Relaxed structures: P41212 SiO2(101) on R-3 MgPdF6(0001)

1 cell of SiO2(101) on 2 of MgPdF6(0001), with [010] along [11-20]; the film is strained by −0.5% and −1.9% in the plane and −0.1% along its normal. The learned potential PET-MAD placed the film on the substrate, for up to three pairs of terminations. DFT then relaxed up to 6 Å on each side of the interface, with the rest of the substrate held and the rest of the film rigid, and the same atoms of each slab alone.

The interface (48 F, 8 Mg, 40 O, 8 Pd and 20 Si atoms), relaxed in r2SCAN+rVV10:
124
Lattice="-2.4295 4.208 0 -7.2885 -4.208 0 0 0 50.4" pbc="T T F"
F -6.54 -2.769 6.847
F -3.874 -1.427 6.812
F -6.688 -0.124 6.783
F -3.978 1.546 6.839
F -1.579 -0.012 6.895
F -1.639 2.712 6.858
Mg -4.817 -2.774 7.771
Pd -7.424 -1.48 7.914
Pd -4.732 2.854 7.918
F -5.697 -1.439 8.985
F -8.123 0.014 8.992
F -5.665 1.364 8.976
F -8.089 -2.795 9.132
F -3.245 -0.092 9.101
F -3.226 2.847 9.106
Mg -4.823 0.008 10.238
Mg -0.026 -0.008 10.277
F -6.415 -2.854 11.375
F -4.123 -1.433 11.375
F -6.468 0.08 11.375
F -1.609 0.08 11.375
F -3.986 1.354 11.375
F -1.694 2.775 11.375
Pd -4.859 -2.805 12.491
Pd -2.429 1.403 12.491
F -5.679 -1.482 13.606
F -8.024 0.031 13.606
F -3.165 0.031 13.606
F -5.732 1.451 13.606
F -0.874 1.451 13.606
F -3.25 2.726 13.606
Mg -7.289 -1.403 14.744
Mg -2.429 -1.403 14.744
F -6.553 -2.836 15.882
F -8.898 -1.323 15.882
F -4.039 -1.323 15.882
F -6.415 -0.049 15.882
F -1.556 -0.049 15.882
F -4.123 1.372 15.882
Pd -4.859 0 16.998
Pd 0 0 16.998
F -5.587 -1.361 18.132
F -8.17 0.01 18.126
F -3.303 0.065 18.118
F -0.792 1.363 18.072
F -3.172 2.828 18.096
F -5.711 1.284 18.158
Mg -2.355 1.445 19.229
Mg -4.944 -2.844 19.297
F -1.553 -0.028 20.244
F -6.545 -2.662 20.369
F -4.019 -1.381 20.417
F -4.043 1.352 20.375
F -1.668 2.734 20.532
F -6.574 0.026 20.614
Pd -4.695 2.873 21.432
Pd -7.425 -1.487 21.722
Mg -4.881 -0.076 21.666
F -3.062 0.094 22.383
F -3.223 2.89 22.534
F -5.425 1.518 22.575
F -5.772 -1.467 22.67
F -0.777 1.323 22.748
O -8.023 -0.253 23.084
F -3.993 -1.128 24.246
Si -8.259 -0.536 24.677
O -2.524 3.35 24.993
O -4.1 1.216 25.332
O -7.372 -1.702 25.365
O -7.854 0.819 25.488
Si -3.882 -0.349 25.603
Si -3.576 2.622 25.943
O -2.42 -0.625 26.209
Si -6.126 -2.165 26.265
O -5.055 -0.962 26.52
O -2.874 2.311 27.365
O -6.567 -2.601 27.775
Si -3.284 1.803 28.825
O -4.829 1.336 28.854
O -2.337 0.572 29.243
Si -6.303 -2.055 29.28
O -6.681 -0.491 29.363
O -4.767 -2.19 29.755
Si -6.032 0.908 29.838
O -3.011 2.989 29.876
O -7.267 -2.888 30.267
Si -1.16 0.225 30.291
O -5.441 0.829 31.337
O -1.742 0.158 31.793
Si -5.795 0.355 32.836
O -7.336 -0.116 32.857
O -4.837 -0.872 33.254
Si -1.515 0.709 33.291
O -1.893 2.274 33.373
O -7.267 -3.634 33.766
Si -8.532 -0.536 33.849
O -5.512 1.545 33.887
Si -3.661 -1.218 34.302
O -2.478 -0.123 34.278
O -7.941 -0.614 35.347
O -4.242 -1.286 35.803
Si -8.295 -1.088 36.846
O -2.547 2.649 36.868
O -7.338 -2.315 37.264
Si -4.015 -0.735 37.302
O -4.393 0.83 37.384
O -2.479 -0.869 37.777
O -8.012 0.102 37.897
Si -3.744 2.229 37.859
Si -6.163 -2.661 38.309
O -4.977 -1.563 38.311
O -3.164 2.117 39.342
O -6.698 -2.722 39.838
Si -3.111 1.617 40.867
O -2.074 0.421 41.002
O -4.662 1.013 41.162
Si -6.445 -2.317 41.369
O -6.736 -0.702 41.539
Si -6.141 0.741 41.49
O -4.794 -2.344 41.631
O -2.822 2.831 41.838
O -7.259 -3.134 42.432
Si -1.232 -0.054 42.381
O -2.14 -0.25 43.602

The strained slab of P41212 SiO2(101) alone (40 O and 20 Si atoms), relaxed in r2SCAN+rVV10:
60
Lattice="-2.4295 4.208 0 -7.2885 -4.208 0 0 0 33.6" pbc="T T F"
O -7.2 -0.417 6.994
O -2.241 2.464 7.955
Si -7.92 -1.215 8.084
O -7.247 -2.652 8.573
O -2.253 -1.066 8.689
O -4.159 0.675 8.735
Si -3.795 -0.843 8.789
Si -3.402 2.144 8.959
O -4.751 -1.961 9.241
Si -6.047 -3.001 9.543
O -8.012 -0.314 9.517
O -3.002 2.23 10.521
O -6.482 -2.631 11.05
O -4.833 1.329 12.076
Si -3.29 1.804 12.054
Si -6.299 -2.053 12.518
O -2.333 0.574 12.481
O -6.677 -0.489 12.6
O -4.763 -2.188 12.993
Si -6.028 0.91 13.076
O -3.007 2.991 13.114
O -7.263 -2.885 13.505
Si -1.156 0.227 13.529
O -5.437 0.831 14.574
O -1.738 0.16 15.03
O -7.332 -0.114 16.095
Si -5.79 0.357 16.073
O -4.833 -0.87 16.491
Si -1.511 0.711 16.529
O -1.888 2.276 16.611
O -7.263 -3.632 17.004
Si -8.528 -0.534 17.086
O -5.508 1.547 17.125
Si -3.657 -1.216 17.54
O -2.474 -0.121 17.515
O -7.937 -0.612 18.585
O -4.238 -1.284 19.041
Si -8.291 -1.086 20.084
O -2.543 2.651 20.105
O -7.334 -2.313 20.502
Si -4.011 -0.733 20.54
O -4.389 0.832 20.622
O -2.475 -0.867 21.014
O -8.008 0.104 21.135
Si -3.74 2.231 21.097
Si -6.159 -2.659 21.547
O -4.972 -1.561 21.548
O -3.16 2.119 22.58
O -6.694 -2.72 23.076
Si -3.106 1.619 24.104
O -2.069 0.423 24.239
O -4.658 1.015 24.4
Si -6.441 -2.315 24.607
Si -6.137 0.743 24.728
O -6.731 -0.7 24.777
O -4.79 -2.342 24.869
O -2.818 2.833 25.075
Si -1.228 -0.052 25.619
O -7.255 -3.132 25.669
O -2.136 -0.248 26.84
